Relaxed structures from a DFT study of Al on Zn's site next to interstitial O in InGaZnO4 (P2/m); Ga and Zn ordered in rows

They can include metastable forms, forms that only their symmetry keeps from distorting, and reference structures, such as a clean host or a free molecule. Many lattices were held, and may come from another functional. Learned potentials proposed many of the starting structures, and made any amorphous part.

A supercell with the defect (1 Al, 24 Ga, 24 In, 97 O and 23 Zn atoms, charge -1), relaxed in r2SCAN:
169
Lattice="-6.6269 -7.6318 8.5523 -6.6422 7.5823 -8.6074 -3.3892 -9.5682 -8.6349" pbc="T T T"
O -9.88 -1.911 -14.973
O -9.999 -5.762 -12.808
O -6.706 -5.779 -12.834
O -11.638 -2.886 -12.808
O -8.335 -2.915 -12.823
O -9.997 -0.057 -12.81
O -8.3 2.806 -12.664
In -11.678 -4.814 -11.83
In -8.375 -4.819 -11.745
In -10.018 -1.975 -11.723
In -6.687 -1.983 -11.666
In -8.338 0.872 -11.682
O -11.68 -6.717 -10.775
O -6.736 -3.909 -10.654
O -8.373 -1.053 -10.667
O -8.429 -6.706 -10.637
O -10.041 -3.878 -10.609
Zn -11.648 -6.657 -8.807
Al -16.647 -9.623 -8.679
Ga -13.25 -9.523 -8.654
Ga -14.899 -6.733 -8.656
Ga -8.509 -6.625 -8.709
Zn -6.665 -3.94 -8.669
Ga -10.063 -3.838 -8.657
Zn -8.344 -1.092 -8.689
Zn -9.982 1.817 -8.671
Ga -6.816 -9.389 -8.622
Zn -5.02 -6.98 -8.606
Ga -5.006 -1.084 -8.571
Ga -6.658 1.646 -8.624
Ga -8.196 4.529 -8.583
O -13.275 -7.652 -8.42
O -6.974 -7.523 -8.384
O -8.461 -4.786 -8.428
O -10.085 -1.98 -8.434
O -7.012 5.863 -8.396
O -10.028 -7.621 -8.314
O -4.967 -4.879 -8.287
O -11.646 -4.769 -8.316
O -6.632 -1.984 -8.283
O -8.301 0.83 -8.272
O -6.683 3.42 -8.304
O -5.074 -9.176 -8.248
O -13.296 -9.596 -6.46
O -14.983 -6.741 -6.471
O -10.056 -3.858 -6.453
O -11.687 -1.024 -6.45
O -6.814 -9.596 -6.379
O -9.97 -9.534 -6.391
O -8.453 -6.691 -6.355
O -4.941 -6.731 -6.385
O -6.627 -3.872 -6.352
O -3.395 -3.895 -6.438
O -5.034 -1.085 -6.429
O -9.927 1.868 -6.363
O -8.39 4.724 -6.435
O -4.933 4.82 -6.369
Zn -5.008 -10.435 -6.27
O -11.601 -6.654 -6.302
O -13.248 -3.813 -6.319
O -8.283 -1.035 -6.33
O -6.696 1.729 -6.319
Ga -14.918 -10.504 -6.222
Ga -8.377 -10.531 -6.162
Ga -5.001 -4.844 -6.173
Ga -8.318 0.859 -6.151
Zn -6.658 3.734 -6.164
Zn -11.639 -10.548 -6.075
Zn -13.283 -7.664 -6.102
Ga -10.012 -7.651 -6.142
Zn -6.736 -7.641 -6.136
Ga -3.304 -7.64 -6.144
Ga -11.641 -4.787 -6.132
Ga -6.655 -1.986 -6.139
Zn -4.97 0.865 -6.065
Zn -8.37 -4.783 -6.042
Zn -10.008 -1.954 -6.022
Zn -3.323 -1.966 -6.02
O -6.735 -13.386 -4.269
O -8.401 -10.556 -4.219
O -10.019 -7.711 -4.191
O -11.644 -4.8 -4.181
O -5.009 -4.811 -4.214
O -6.654 -1.96 -4.193
O -13.291 -1.927 -4.165
O -8.345 0.878 -4.211
O -10.01 -13.4 -4.111
O -11.631 -10.563 -4.098
O -13.287 -7.702 -4.12
O -6.661 -7.617 -4.128
O -8.33 -4.766 -4.059
O -11.629 0.899 -4.065
O -4.93 0.912 -4.085
O -9.975 -1.94 -4.044
O -3.293 -1.92 -4.044
In -6.682 -9.561 -3.189
In -6.649 1.875 -3.186
In -11.679 -12.475 -3.078
In -8.354 -12.433 -3.106
In -10.005 -9.602 -3.055
In -11.646 -6.745 -3.11
In -8.342 -6.715 -3.108
In -5.02 -6.705 -3.078
In -13.294 -3.875 -3.075
In -6.664 -3.856 -3.062
In -3.347 -3.852 -3.06
In -8.301 -0.998 -3.064
In -4.986 -0.99 -3.057
In -9.952 1.873 -3.113
In -3.326 1.892 -3.057
In -9.995 -3.852 -3.008
In -11.619 -0.992 -2.996
In -1.66 -0.966 -2.963
O -11.713 -14.394 -2.064
O -6.684 -11.466 -2.139
O -8.335 -8.64 -2.094
O -10.014 -5.798 -2.057
O -6.656 -0.012 -2.077
O -8.301 -14.311 -1.994
O -10.006 -11.52 -1.956
O -11.662 -8.665 -1.959
O -5.034 -8.614 -1.98
O -13.302 -5.849 -1.996
O -6.673 -5.759 -1.952
O -3.369 -5.773 -2.046
O -11.676 -2.918 -2.016
O -5.021 -2.911 -2.046
O -9.909 0.006 -1.958
O -8.308 -2.89 -1.93
O -1.708 -2.919 -1.918
O -3.348 -0.016 -1.919
Zn -6.679 -11.426 -0.161
Zn -8.331 -8.61 -0.112
Zn -9.993 -5.727 -0.078
Zn -4.976 -2.87 -0.064
Zn -6.624 0.007 -0.089
Ga -10.007 -11.545 -0.017
Ga -5.046 -8.595 -0.033
Ga -6.684 -5.749 -0.008
Ga -8.339 -2.893 0.011
Zn -11.831 -2.761 -0.025
O -9.745 -15.349 0.194
O -8.345 -12.442 0.17
O -10.008 -9.651 0.162
O -11.646 -6.842 0.199
O -5.069 -6.722 0.187
O -6.707 -3.867 0.191
O -8.308 -1 0.183
O -11.501 -0.693 0.249
O -6.634 -9.524 0.3
O -8.286 -6.68 0.295
O -9.978 -3.781 0.284
O -3.263 -3.817 0.302
O -4.919 -0.916 0.294
O -6.694 -5.768 2.148
O -8.338 -2.904 2.127
O -8.265 -8.576 2.248
O -9.908 -5.72 2.23
O -4.955 -2.846 2.215
Ga -9.964 -3.82 2.393
Ga -3.323 -3.81 2.428
Zn -8.298 -12.401 2.515
Ga -6.644 -9.522 2.483
Ga -8.296 -6.694 2.461
Zn -6.65 -3.837 2.54
Zn -4.996 -6.682 2.557
O -8.277 -6.711 4.415
In -6.627 -5.727 5.578
O -6.631 -7.608 6.67

A supercell with the defect (1 Al, 12 Ga, 12 In, 49 O and 11 Zn atoms, charge -1), relaxed in r2SCAN:
85
Lattice="1.6403 4.7527 -8.5799 1.5974 -6.6892 -8.6074 -9.9304 5.6838 -0.0275" pbc="T T T"
O -0.126 0.015 -16.973
O -4.723 2.737 -16.908
O -1.711 0.937 -14.97
O -6.598 3.722 -14.92
Ga -4.949 2.829 -14.727
Zn -0.038 0.007 -14.584
O -3.336 -0.019 -12.796
O -5.006 2.831 -12.767
O 1.621 -2.881 -12.693
O -6.705 5.66 -12.729
O 0.009 0.018 -12.61
O -1.672 2.862 -12.615
In -0.053 -1.942 -11.693
In -5.009 0.904 -11.717
In -6.677 3.741 -11.654
In -1.7 0.93 -11.638
In -3.372 3.788 -11.615
In 1.628 0.929 -11.506
O -0.057 -3.86 -10.652
O -1.712 -1.001 -10.661
O -4.977 -0.982 -10.583
O -6.678 1.781 -10.591
O -3.389 1.862 -10.622
O -5.061 4.723 -10.601
O 1.583 -1.031 -10.501
O -0.083 1.878 -10.477
O -1.739 4.77 -10.51
O -6.612 7.598 -10.516
Zn 0.024 -3.901 -8.66
Zn -1.568 -0.923 -8.69
Ga -6.681 1.629 -8.659
Ga -3.315 -3.725 -8.62
Ga -4.889 -0.997 -8.643
Zn -3.374 1.954 -8.641
Ga -8.196 4.507 -8.588
Zn -5.26 4.877 -8.603
Ga -1.872 4.856 -8.581
Al -6.636 7.59 -8.625
Zn -8.279 10.15 -8.61
Ga -0.137 2.087 -8.54
O -3.269 -1.875 -8.374
O -5.011 0.842 -8.384
O -7.079 5.894 -8.354
O -8.312 8.086 -8.371
O 0.053 -1.942 -8.274
O -8.27 0.744 -8.297
O -1.647 1.001 -8.266
O -6.687 3.412 -8.337
O -3.443 3.903 -8.253
O -0.334 3.943 -8.287
O -4.894 6.93 -8.288
O -4.989 -0.996 -6.374
O -0.071 1.84 -6.376
O -8.372 4.679 -6.392
O 0.048 -3.823 -6.34
O -1.588 -0.94 -6.305
O -6.701 1.744 -6.327
O -3.285 1.936 -6.344
O -4.993 4.824 -6.323
O -1.797 4.788 -6.316
O -6.531 7.656 -6.307
Zn -8.234 6.642 -6.159
Ga -0.004 -1.943 -6.069
Ga -8.298 0.849 -6.114
Ga -1.671 0.941 -6.113
Zn -6.666 3.711 -6.1
Ga -3.378 3.834 -6.143
Zn -0.06 3.817 -6.089
Ga -4.922 6.705 -6.143
Zn -3.298 -1.898 -6.016
Zn -4.973 0.921 -6.024
O -1.699 0.92 -4.167
O -3.345 3.782 -4.191
O -0.023 -1.966 -4.117
O -6.631 3.772 -4.087
O -8.249 6.622 -4.127
O -4.968 0.95 -4.044
In -6.642 1.875 -3.053
In -0.002 1.871 -3.094
In -8.278 4.731 -3.07
In -4.965 4.753 -3.106
In -1.68 -0.965 -3.008
In -3.325 1.903 -3.045
O -0.02 -0.035 -2.018
O -4.955 2.888 -1.948

A supercell with the defect (1 Al, 12 Ga, 12 In, 49 O and 11 Zn atoms, charge -1), relaxed in HSE06:
85
Lattice="1.6403 4.7527 -8.5799 1.5974 -6.6892 -8.6074 -9.9304 5.6838 -0.0275" pbc="T T T"
O -0.141 0.01 -16.981
O -4.724 2.734 -16.918
O -1.721 0.931 -14.96
O -6.589 3.735 -14.913
Ga -4.952 2.828 -14.718
Zn -0.042 0.005 -14.578
O -3.339 -0.022 -12.784
O -5.008 2.828 -12.759
O 1.621 -2.881 -12.677
O -6.705 5.661 -12.725
O 0.003 0.016 -12.599
O -1.673 2.86 -12.605
In -0.053 -1.944 -11.691
In -5.009 0.903 -11.715
In -6.676 3.742 -11.659
In -1.701 0.93 -11.635
In -3.373 3.787 -11.617
In 1.626 0.929 -11.518
O -0.059 -3.862 -10.661
O -1.711 -1.001 -10.669
O -4.976 -0.983 -10.59
O -6.676 1.782 -10.599
O -3.388 1.863 -10.63
O -5.061 4.723 -10.613
O 1.589 -1.029 -10.514
O -0.079 1.883 -10.489
O -1.738 4.771 -10.522
O -6.622 7.594 -10.526
Zn 0.02 -3.898 -8.663
Ga -4.897 -1.006 -8.656
Zn -1.569 -0.925 -8.692
Ga -6.679 1.631 -8.675
Ga -3.325 -3.73 -8.634
Zn -3.373 1.949 -8.642
Ga -0.137 2.099 -8.557
Ga -8.186 4.501 -8.608
Zn -5.259 4.879 -8.607
Ga -1.87 4.856 -8.599
Al -6.645 7.585 -8.631
Zn -8.277 10.15 -8.617
O -3.28 -1.883 -8.386
O -5.021 0.829 -8.394
O -7.087 5.889 -8.351
O -8.32 8.081 -8.363
O 0.069 -1.932 -8.285
O -8.26 0.755 -8.302
O -1.631 1.008 -8.274
O -6.69 3.405 -8.345
O -3.428 3.906 -8.255
O -0.341 3.944 -8.296
O -4.897 6.932 -8.296
O -4.999 -1.002 -6.365
O -0.077 1.842 -6.36
O -8.374 4.676 -6.377
O 0.052 -3.815 -6.332
O -1.583 -0.937 -6.302
O -6.703 1.752 -6.31
O -3.278 1.937 -6.339
O -4.977 4.827 -6.316
O -1.791 4.783 -6.301
O -6.524 7.659 -6.295
Ga 0.001 -1.937 -6.061
Ga -8.291 0.859 -6.111
Ga -1.665 0.944 -6.107
Zn -6.665 3.72 -6.088
Ga -3.365 3.836 -6.139
Zn -0.054 3.816 -6.08
Zn -8.238 6.643 -6.149
Ga -4.924 6.705 -6.132
Zn -3.303 -1.901 -6.011
Zn -4.977 0.918 -6.017
O -1.699 0.92 -4.161
O -3.346 3.781 -4.184
O -0.025 -1.963 -4.113
O -6.631 3.773 -4.069
O -8.25 6.623 -4.11
O -4.969 0.949 -4.032
In -6.645 1.875 -3.052
In -0.002 1.872 -3.092
In -8.279 4.731 -3.068
In -4.963 4.751 -3.103
In -1.68 -0.963 -3.015
In -3.325 1.903 -3.049
O -0.023 -0.037 -2.03
O -4.954 2.885 -1.957

A supercell with the defect (1 Al, 12 Ga, 12 In, 49 O and 11 Zn atoms, charge -1), relaxed in PBEsol:
85
Lattice="1.6403 4.7527 -8.5799 1.5974 -6.6892 -8.6074 -9.9304 5.6838 -0.0275" pbc="T T T"
O -0.122 0.017 -16.972
O -4.728 2.75 -16.908
O -1.71 0.938 -14.971
O -6.602 3.723 -14.919
Ga -4.951 2.832 -14.731
Zn -0.038 0.007 -14.582
O -3.34 -0.017 -12.797
O -5.005 2.825 -12.77
O 1.62 -2.881 -12.697
O -6.703 5.662 -12.728
O 0.009 0.018 -12.612
O -1.673 2.861 -12.618
In -0.053 -1.943 -11.694
In -5.01 0.904 -11.709
In -6.677 3.74 -11.657
In -1.701 0.929 -11.64
In -3.372 3.787 -11.617
In 1.629 0.93 -11.505
O -1.713 -1.001 -10.661
O -0.055 -3.858 -10.649
O -4.976 -0.983 -10.583
O -6.679 1.783 -10.59
O -3.387 1.862 -10.619
O -5.06 4.719 -10.6
O 1.582 -1.032 -10.505
O -0.084 1.876 -10.48
O -1.739 4.768 -10.511
O -6.613 7.599 -10.514
Zn 0.026 -3.898 -8.659
Zn -1.566 -0.923 -8.693
Ga -6.681 1.629 -8.654
Ga -3.311 -3.724 -8.621
Ga -4.886 -0.995 -8.642
Zn -3.37 1.955 -8.64
Ga -8.196 4.504 -8.593
Zn -5.259 4.873 -8.606
Ga -1.874 4.857 -8.58
Al -6.634 7.591 -8.607
Zn -8.282 10.153 -8.615
Ga -0.14 2.088 -8.544
O -3.265 -1.874 -8.372
O -5.007 0.845 -8.385
O -8.318 8.094 -8.369
O 0.052 -1.941 -8.272
O -8.273 0.743 -8.296
O -1.647 0.998 -8.264
O -6.686 3.412 -8.335
O -3.445 3.902 -8.253
O -0.335 3.944 -8.286
O -7.076 5.886 -8.349
O -4.886 6.92 -8.29
O -4.987 -0.995 -6.376
O -0.069 1.841 -6.372
O -8.371 4.681 -6.389
O 0.045 -3.823 -6.344
O -1.591 -0.943 -6.308
O -6.699 1.747 -6.332
O -3.288 1.934 -6.348
O -4.994 4.82 -6.321
O -1.794 4.789 -6.318
O -6.532 7.654 -6.337
Zn -8.237 6.641 -6.154
Ga -0.004 -1.941 -6.066
Ga -8.296 0.851 -6.113
Ga -1.669 0.94 -6.11
Zn -6.669 3.714 -6.099
Ga -3.375 3.834 -6.142
Zn -0.06 3.816 -6.091
Ga -4.921 6.702 -6.143
Zn -3.3 -1.899 -6.015
Zn -4.974 0.92 -6.021
O -1.699 0.92 -4.164
O -3.342 3.781 -4.19
O -0.024 -1.964 -4.114
O -6.632 3.77 -4.09
O -8.247 6.624 -4.129
O -4.968 0.949 -4.044
In -0.001 1.872 -3.094
In -8.278 4.731 -3.068
In -4.966 4.752 -3.108
In -1.68 -0.965 -3.007
In -6.643 1.875 -3.049
In -3.324 1.902 -3.041
O -0.02 -0.033 -2.016
O -4.955 2.888 -1.95

A supercell with the defect (1 Al, 12 Ga, 12 In, 49 O and 11 Zn atoms, charge -1), relaxed in RPBE:
85
Lattice="1.6403 4.7527 -8.5799 1.5974 -6.6892 -8.6074 -9.9304 5.6838 -0.0275" pbc="T T T"
O -0.116 0.022 -16.978
O -4.726 2.745 -16.925
O -1.705 0.938 -14.979
O -6.603 3.722 -14.911
Ga -4.948 2.839 -14.727
Zn -0.031 0.009 -14.584
O -3.329 -0.018 -12.8
O -5.005 2.837 -12.769
O 1.623 -2.871 -12.703
O -6.702 5.665 -12.719
O 0.013 0.022 -12.613
O -1.67 2.859 -12.617
In -0.053 -1.943 -11.697
In -5.013 0.904 -11.731
In -1.699 0.927 -11.635
In -6.679 3.74 -11.643
In -3.372 3.786 -11.616
In 1.632 0.929 -11.492
O -0.046 -3.861 -10.654
O -1.715 -1.007 -10.661
O -4.979 -0.98 -10.592
O -6.683 1.775 -10.598
O -3.391 1.857 -10.622
O -5.059 4.719 -10.591
O 1.576 -1.027 -10.493
O -0.079 1.868 -10.466
O -1.742 4.764 -10.506
O -6.618 7.603 -10.497
Zn 0.037 -3.906 -8.667
Ga -4.884 -0.992 -8.651
Zn -1.558 -0.92 -8.695
Ga -6.684 1.621 -8.66
Ga -3.308 -3.718 -8.617
Zn -3.373 1.961 -8.645
Ga -8.205 4.506 -8.583
Zn -5.258 4.876 -8.599
Ga -1.88 4.86 -8.573
Al -6.629 7.596 -8.608
Zn -8.275 10.152 -8.615
Ga -0.141 2.08 -8.533
O -3.261 -1.866 -8.373
O -5.005 0.847 -8.387
O -6.683 3.411 -8.352
O 0.047 -1.95 -8.274
O -8.271 0.73 -8.3
O -1.654 0.997 -8.269
O -3.456 3.907 -8.259
O -0.331 3.949 -8.301
O -7.09 5.898 -8.316
O -4.89 6.924 -8.306
O -8.315 8.078 -8.322
O -4.986 -0.991 -6.379
O -0.083 1.84 -6.353
O -8.379 4.674 -6.379
O 0.05 -3.827 -6.341
O -1.591 -0.946 -6.308
O -6.702 1.746 -6.335
O -3.29 1.935 -6.348
O -4.999 4.819 -6.31
O -1.798 4.789 -6.323
O -6.515 7.666 -6.317
Zn -8.229 6.648 -6.213
Ga -0.009 -1.949 -6.057
Ga -8.296 0.847 -6.102
Ga -1.679 0.935 -6.105
Zn -6.672 3.71 -6.102
Ga -3.38 3.832 -6.14
Zn -0.061 3.818 -6.097
Ga -4.915 6.703 -6.143
Zn -3.299 -1.897 -6.015
Zn -4.972 0.926 -6.024
O -1.709 0.911 -4.162
O -3.339 3.777 -4.192
O -8.244 6.621 -4.161
O -0.029 -1.969 -4.108
O -6.634 3.764 -4.092
O -4.969 0.951 -4.045
In 0.002 1.869 -3.123
In -8.279 4.735 -3.079
In -4.967 4.751 -3.115
In -1.681 -0.967 -2.992
In -6.643 1.875 -3.037
In -3.323 1.901 -3.033
O -0.015 -0.026 -2.016
O -4.956 2.89 -1.948
